Relaxed point defects in AlGaN2 (Pna21)

Each is one defect in a periodic cell, named by the atoms that it adds and removes. Nearby atoms may have rearranged, and its site needn't be the most stable one. Unless it was free, the lattice is the bulk crystal's, which may come from another functional.

C in place of one N atom (Al16CGa16N31, charge +1, atomic moments summing to 1.3 μB), loosely relaxed in r2SCAN+rVV10:
64
Lattice="-5.4357 -6.2724 5.0838 5.4357 -6.2724 5.0838 -5.4357 6.2724 5.0838" pbc="T T T"
N 0.487 -2.311 1.956
Al -0.453 -0.793 2.552
N -3.119 -2.384 4.399
N -0.42 -0.749 4.432
N -3.199 -5.449 4.503
N 2.24 -5.447 4.504
N -0.479 -3.955 4.499
N -3.2 0.821 4.505
Ga -4.964 -2.326 5.002
Al -4.988 -5.479 5.078
Al 0.455 -5.474 5.086
Al -2.27 -3.917 5.071
Al 3.171 -3.913 5.078
Ga 0.465 -2.352 5.085
Ga -2.254 -0.783 5.076
Al -4.99 0.788 5.071
Al -2.286 2.352 5.1
Ga -4.975 3.923 5.082
N 0.484 -8.585 7.039
N -2.239 -7.092 7.041
N 3.203 -7.087 7.043
N -5.008 -5.525 6.973
N 0.428 -5.514 6.966
N -2.292 -3.891 6.965
N 3.139 -3.884 6.973
C -4.98 -2.367 6.968
N 0.479 -2.316 7.044
N -2.235 -0.815 7.041
N -5.006 0.751 6.967
N -2.3 2.391 6.979
Al -3.161 -8.621 7.632
Al 2.276 -8.621 7.605
Al -0.448 -7.051 7.603
Ga -3.173 -5.497 7.634
Ga 2.254 -5.5 7.637
Ga -0.443 -3.919 7.633
Al -0.434 -0.782 7.633
Ga -3.172 0.791 7.636
Ga -5.9 2.37 7.633
Ga -5.933 -3.98 7.698
Al -3.068 -2.357 7.676
Al -5.938 -0.703 7.67
N -3.138 -8.657 9.517
N -0.433 -6.995 9.479
N -8.576 -2.389 9.514
N -3.134 -2.385 9.536
N -5.862 -0.741 9.53
N -0.422 -0.743 9.516
N -0.481 -10.229 9.568
N -3.202 -5.447 9.586
N -5.928 -3.971 9.624
N -0.482 -3.951 9.586
Ga -2.254 -7.052 10.153
Al -4.984 -5.499 10.179
Al -2.266 -3.93 10.175
Ga -4.978 -2.357 10.171
Ga -7.707 -0.784 10.177
Ga -2.25 -0.767 10.178
N -2.248 -7.093 12.118
N -5.012 -5.527 12.06
N -2.29 -3.888 12.056
Al -3.17 -8.623 12.716
Ga -3.189 -5.475 12.718
Ga -5.898 -3.915 12.695

C in place of one N atom (Al16CGa16N31, charge +3), loosely relaxed in r2SCAN+rVV10:
64
Lattice="-5.4357 -6.2724 5.0838 5.4357 -6.2724 5.0838 -5.4357 6.2724 5.0838" pbc="T T T"
C -1.655 1.782 1.558
N 0.493 -2.313 1.969
Al -0.491 -0.921 2.644
N -3.095 -2.391 4.437
N -3.134 -5.45 4.513
N 2.248 -5.492 4.463
N -0.44 -3.96 4.522
N -0.383 -0.758 4.469
Al 3.209 -3.949 4.571
N -3.179 0.811 4.558
Al -4.933 -5.463 4.811
Al 0.471 -5.499 5.079
Al -2.22 -3.914 5.102
Ga 0.504 -2.381 5.116
Ga -4.918 -2.338 5.092
Ga -2.218 -0.807 5.119
Al -4.995 0.78 5.121
Al -2.228 2.349 5.096
Ga -4.964 3.904 5.114
N 0.523 -8.559 7.028
N 0.425 -5.534 6.975
N -2.251 -3.886 6.987
N -2.202 -0.818 7.049
N -5.012 0.713 6.989
N -2.271 2.388 7.025
N -2.238 -7.072 7.053
N 3.219 -7.114 7.063
N 2.98 -3.755 7.125
N -4.89 -2.368 7.056
N 0.474 -2.306 7.07
Al 2.292 -8.679 7.642
Al -3.165 -8.589 7.601
Al -0.453 -7.075 7.638
Al -3.087 -2.34 7.641
Al -0.447 -0.78 7.643
Ga -3.191 0.734 7.574
Ga -3.096 -5.478 7.676
Ga -0.43 -3.923 7.659
Al -5.855 -0.841 7.653
Ga -5.87 2.322 7.657
Ga 2.097 -5.757 7.787
Ga -5.315 -4.118 7.752
N -0.398 -10.191 9.5
N -3.121 -8.647 9.498
N -0.389 -7.03 9.521
N -3.094 -2.394 9.521
N -5.829 -0.762 9.526
N -3.155 -5.466 9.625
N -5.853 -3.992 9.616
N -0.446 -3.959 9.602
N -8.552 -2.38 9.576
N -0.399 -0.743 9.559
Ga -2.21 -7.077 10.186
Al -4.93 -5.527 10.226
Al -2.229 -3.921 10.182
Ga -4.921 -2.34 10.164
Ga -7.638 -0.774 10.193
Ga -2.242 -0.79 10.176
N -2.2 -7.111 12.14
N -4.957 -5.546 12.104
N -2.248 -3.89 12.063
Ga -5.817 -3.899 12.602
Ga -3.1 -5.48 12.7
Al -3.266 -8.431 12.836

C in place of one N atom (Al16CGa16N31, atomic moments summing to 0.6 μB), relaxed in r2SCAN+rVV10:
64
Lattice="-5.4357 -6.2724 5.0838 5.4357 -6.2724 5.0838 -5.4357 6.2724 5.0838" pbc="T T T"
N 0.482 -2.305 1.961
Al -0.453 -0.781 2.547
N -3.133 -2.379 4.403
N -0.423 -0.743 4.43
N -3.199 -5.44 4.506
N 2.228 -5.445 4.5
N -0.485 -3.948 4.507
N -3.207 0.824 4.508
Al -4.994 -5.475 5.08
Al 0.446 -5.472 5.092
Al -2.279 -3.902 5.082
Al 3.164 -3.918 5.079
Ga -4.984 -2.354 5.052
Ga 0.462 -2.344 5.088
Ga -2.26 -0.779 5.083
Al -4.994 0.787 5.079
Al -2.28 2.354 5.089
Ga -4.974 3.927 5.086
N 0.479 -8.58 7.035
N -2.247 -7.078 7.045
N 3.197 -7.084 7.049
N -5.021 -5.532 6.969
N 0.406 -5.514 6.972
N -2.31 -3.853 6.975
N 3.105 -3.901 6.968
C -4.959 -2.373 7.005
N 0.485 -2.305 7.047
N -2.204 -0.781 7.044
N -5.01 0.772 6.97
N -2.302 2.407 6.97
Al -3.166 -8.61 7.63
Al 2.268 -8.617 7.61
Al -0.455 -7.052 7.611
Ga -3.191 -5.47 7.626
Ga 2.24 -5.493 7.635
Ga -5.935 -3.932 7.64
Ga -0.46 -3.906 7.631
Al -0.425 -0.767 7.629
Ga -3.174 0.803 7.628
Ga -5.899 2.375 7.634
Al -3.11 -2.288 7.671
Al -5.879 -0.723 7.667
N -3.141 -8.652 9.517
N -0.431 -7.003 9.489
N -8.576 -2.382 9.511
N -3.122 -2.373 9.545
N -5.862 -0.735 9.537
N -0.418 -0.742 9.514
N -0.496 -10.241 9.551
N -3.201 -5.439 9.585
N -5.932 -3.968 9.61
N -0.482 -3.95 9.586
Ga -2.251 -7.046 10.161
Al -4.989 -5.487 10.168
Al -2.266 -3.917 10.173
Ga -4.976 -2.359 10.157
Ga -7.703 -0.776 10.177
Ga -2.248 -0.76 10.181
N -2.218 -7.096 12.128
N -4.993 -5.521 12.052
N -2.29 -3.881 12.057
Al -3.16 -8.627 12.708
Ga -3.172 -5.479 12.716
Ga -5.899 -3.916 12.692

C in place of one N atom (Al16CGa16N31, charge +2, atomic moments summing to 2.1 μB), loosely relaxed in r2SCAN+rVV10:
64
Lattice="-5.4357 -6.2724 5.0838 5.4357 -6.2724 5.0838 -5.4357 6.2724 5.0838" pbc="T T T"
N 0.49 -2.311 1.951
Al -0.453 -0.802 2.552
N -3.126 -2.383 4.43
N -0.421 -0.748 4.43
N -3.197 -5.45 4.501
N 2.239 -5.45 4.503
N -0.48 -3.954 4.498
N -3.197 0.823 4.501
Ga -4.974 -2.354 4.934
Al -4.983 -5.497 5.075
Al 0.458 -5.474 5.086
Al -2.263 -3.928 5.079
Al 3.153 -3.916 5.075
Ga 0.464 -2.351 5.087
Ga -2.246 -0.768 5.08
Al -4.983 0.796 5.079
Al -2.288 2.36 5.091
Ga -4.976 3.921 5.079
N 0.483 -8.586 7.05
N -2.237 -7.091 7.046
N 3.201 -7.088 7.044
N -5.004 -5.534 6.968
N 0.425 -5.52 6.97
N -2.282 -3.898 6.967
N 3.124 -3.888 6.968
C -4.972 -2.351 7.041
N 0.479 -2.317 7.043
N -2.222 -0.801 7.036
N -5.002 0.765 6.968
N -2.298 2.39 6.974
Al -3.16 -8.622 7.632
Al 2.277 -8.621 7.609
Al -0.451 -7.053 7.608
Ga -3.169 -5.496 7.638
Ga 2.247 -5.508 7.638
Ga -0.436 -3.921 7.636
Al -0.425 -0.779 7.63
Ga -3.17 0.792 7.637
Ga -5.901 2.38 7.636
Ga -5.964 -4.022 7.664
Al -3.019 -2.35 7.668
Al -5.96 -0.661 7.67
N -3.141 -8.656 9.516
N -0.429 -7.009 9.514
N -8.578 -2.385 9.514
N -3.138 -2.385 9.528
N -5.862 -0.743 9.527
N -0.424 -0.748 9.513
N -0.485 -10.236 9.583
N -3.198 -5.448 9.585
N -5.92 -3.957 9.595
N -0.483 -3.955 9.586
Ga -2.271 -7.054 10.161
Al -4.979 -5.497 10.169
Al -2.265 -3.932 10.176
Ga -4.975 -2.349 10.176
Ga -7.711 -0.787 10.18
Ga -2.249 -0.764 10.176
N -2.26 -7.085 12.119
N -5.011 -5.521 12.052
N -2.289 -3.884 12.06
Al -3.173 -8.62 12.719
Ga -3.193 -5.467 12.72
Ga -5.903 -3.92 12.682

C in place of one N atom (Al40CGa40N79, charge -1), relaxed in r2SCAN+rVV10:
160
Lattice="0 12.5448 0 5.4357 6.2724 -10.1677 -10.8714 6.2724 -5.0838" pbc="T T T"
N -5.017 13.262 -13.369
N -2.255 14.923 -13.363
N -5.023 19.593 -13.365
N -2.295 21.203 -13.367
N -2.234 11.724 -13.295
C -4.957 16.491 -13.288
N -2.202 18.005 -13.292
N -4.954 22.773 -13.294
Al -3.164 10.193 -12.717
Al -5.882 11.757 -12.713
Al -0.446 11.761 -12.715
Ga -3.189 13.341 -12.721
Ga -5.882 14.92 -12.717
Ga -0.445 14.894 -12.71
Al -3.153 16.464 -12.706
Al -5.887 18.037 -12.705
Al -0.431 18.036 -12.713
Ga -3.187 19.583 -12.719
Ga -5.899 21.177 -12.711
Ga -0.464 21.17 -12.713
N -0.479 8.589 -10.753
N -3.139 10.156 -10.827
N 2.299 10.156 -10.827
N -5.858 11.791 -10.824
N -0.42 11.796 -10.826
N -3.198 13.366 -10.752
N 2.239 13.364 -10.754
N -3.111 16.43 -10.799
N 2.3 16.428 -10.827
N -5.873 18.092 -10.798
N -0.413 18.071 -10.824
N -3.199 19.638 -10.752
N 2.237 19.637 -10.755
N -5.918 21.139 -10.75
N -5.928 14.84 -10.726
N -0.471 14.858 -10.749
Al -2.27 8.622 -10.176
Al 3.177 8.623 -10.167
Ga -4.973 10.192 -10.169
Ga 0.471 10.192 -10.168
Ga -7.691 11.762 -10.173
Ga -2.256 11.764 -10.175
Ga 3.199 11.759 -10.162
Al -4.991 13.328 -10.17
Al 0.452 13.327 -10.171
Al -7.706 14.892 -10.169
Al -2.264 14.894 -10.169
Al 3.168 14.894 -10.172
Ga -4.975 16.462 -10.215
Ga 0.466 16.464 -10.171
Ga -7.695 18.037 -10.164
Ga -2.25 18.036 -10.169
Ga 3.184 18.035 -10.169
Al -4.99 19.607 -10.167
Al 0.451 19.604 -10.17
Al -7.707 21.169 -10.174
N 0.414 7.017 -8.285
N 3.115 8.64 -8.284
N -7.727 8.657 -8.291
N -2.294 8.66 -8.286
N -5.01 13.287 -8.279
N 0.413 13.297 -8.284
N -7.736 14.932 -8.277
N -2.296 14.928 -8.279
N 3.135 14.937 -8.285
N -5.01 19.568 -8.278
N 3.196 5.446 -8.211
N -4.952 10.229 -8.209
N 0.483 10.23 -8.21
N -7.669 11.725 -8.218
N -2.235 11.721 -8.213
N 3.174 11.746 -8.206
N -4.956 16.501 -8.226
N 0.478 16.502 -8.212
N -7.676 17.996 -8.203
N -2.237 17.998 -8.207
Ga -3.179 7.056 -7.628
Ga 2.253 7.053 -7.63
Ga -5.898 8.626 -7.624
Ga -0.458 8.628 -7.63
Al -8.598 10.193 -7.637
Al -3.163 10.192 -7.631
Al 2.285 10.19 -7.634
Al -5.883 11.759 -7.627
Al -0.445 11.759 -7.633
Ga -8.616 13.324 -7.625
Ga -3.18 13.323 -7.627
Ga 2.247 13.332 -7.628
Ga -5.895 14.901 -7.638
Ga -0.466 14.899 -7.629
Al -8.6 16.465 -7.625
Al -3.172 16.465 -7.642
Al 2.269 16.466 -7.633
Al -5.881 18.029 -7.638
Al -0.45 18.033 -7.632
Ga -8.616 19.603 -7.625
N -8.559 10.155 -5.772
N 2.293 3.884 -5.747
N -0.424 5.526 -5.746
N -8.635 7.098 -5.667
N -3.196 7.095 -5.67
N 2.232 7.089 -5.67
N -5.912 8.588 -5.668
N -0.48 8.589 -5.671
N -3.135 10.156 -5.743
N 2.296 10.156 -5.74
N -5.855 11.797 -5.741
N -0.421 11.797 -5.745
N -8.636 13.361 -5.667
N -3.197 13.364 -5.669
N 2.231 13.37 -5.669
N -5.918 14.859 -5.671
N -0.483 14.861 -5.673
N -8.576 16.428 -5.738
N -3.143 16.429 -5.75
N -5.858 18.071 -5.744
Ga 0.461 3.92 -5.09
Ga -2.258 5.488 -5.091
Al -10.43 7.067 -5.083
Al -4.987 7.057 -5.088
Al 0.447 7.057 -5.091
Al -7.709 8.635 -5.082
Al -2.268 8.623 -5.088
Ga -4.972 10.192 -5.085
Ga 0.466 10.193 -5.086
Ga -7.698 11.747 -5.08
Ga -2.254 11.763 -5.086
Al -10.431 13.319 -5.084
Al -4.989 13.329 -5.089
Al 0.447 13.331 -5.09
Al -7.709 14.891 -5.087
Al -2.273 14.898 -5.093
Ga -10.411 16.465 -5.083
Ga -4.976 16.463 -5.09
Ga -7.695 18.04 -5.086
Ga -10.407 10.191 -5.043
N -5 7.013 -3.201
N 0.424 7.022 -3.208
N -2.29 8.659 -3.201
N -5.002 13.298 -3.201
N 0.425 13.29 -3.207
N -2.298 14.935 -3.21
N -4.954 3.956 -3.13
N 0.484 3.957 -3.141
N -2.237 5.447 -3.137
N -4.94 10.23 -3.126
N 0.483 10.229 -3.128
N -2.231 11.725 -3.128
Al -0.445 5.486 -2.554
Ga -0.461 2.355 -2.549
Al -3.163 3.92 -2.546
Ga -3.171 7.05 -2.542
Ga -0.457 8.624 -2.542
Al -3.156 10.193 -2.546
Al -0.442 11.762 -2.546
Ga -3.172 13.331 -2.543
N -0.427 5.536 -0.689
N -0.42 11.795 -0.661
N -0.488 2.304 -0.619
N -0.48 8.589 -0.587
